Relaxed structures from a DFT study of a free-standing (001) film of 7 cation layers cut from monoclinic (P21/c) Hf0.5Zr0.5O2; Hf and Zr in alternate planes, bare

They can include metastable forms, forms that only their symmetry keeps from distorting, and reference structures, such as a clean host or a free molecule. Many lattices were held, and may come from another functional. Learned potentials proposed many of the starting structures, and made any amorphous part.

A film (7 Hf, 28 O and 7 Zr atoms), relaxed in r2SCAN+rVV10:
42
Lattice="5.1087 0 0 0 5.2076 0 0 0 31.9" pbc="T T F"
O 4.1 1.492 7.02
O 1.329 4.191 7.355
Hf 2.873 0.243 7.957
Zr 0.138 2.783 8.144
O 1.628 1.548 8.7
O 3.658 3.89 9.073
O 3.996 1.222 9.597
O 0.891 3.554 10.099
Hf 2.545 2.396 10.508
Zr 4.813 4.992 10.878
O 1.33 0.979 11.291
O 3.213 3.91 11.822
O 3.662 1.37 12.168
O 0.453 4.307 12.785
Hf 2.14 0.245 13.125
Zr 4.365 2.836 13.531
O 0.934 1.69 13.888
O 2.783 3.947 14.491
O 3.254 1.277 14.775
O 0.016 3.514 15.432
Hf 1.711 2.393 15.749
Zr 3.933 5.001 16.158
O 0.516 0.928 16.498
O 2.356 3.886 17.123
O 2.829 1.348 17.403
O 4.701 4.321 18.049
Hf 1.282 0.233 18.374
Zr 3.508 2.842 18.781
O 0.088 1.692 19.132
O 1.945 3.961 19.732
O 2.401 1.291 20.067
O 4.298 3.54 20.649
Hf 0.841 2.384 21.022
Zr 3.089 4.991 21.4
O 4.767 0.939 21.794
O 1.597 3.838 22.308
O 1.965 1.312 22.816
O 3.992 4.17 23.237
Hf 0.396 0.19 23.711
Zr 2.76 2.857 23.998
O 4.349 1.591 24.538
O 1.533 4.162 24.88
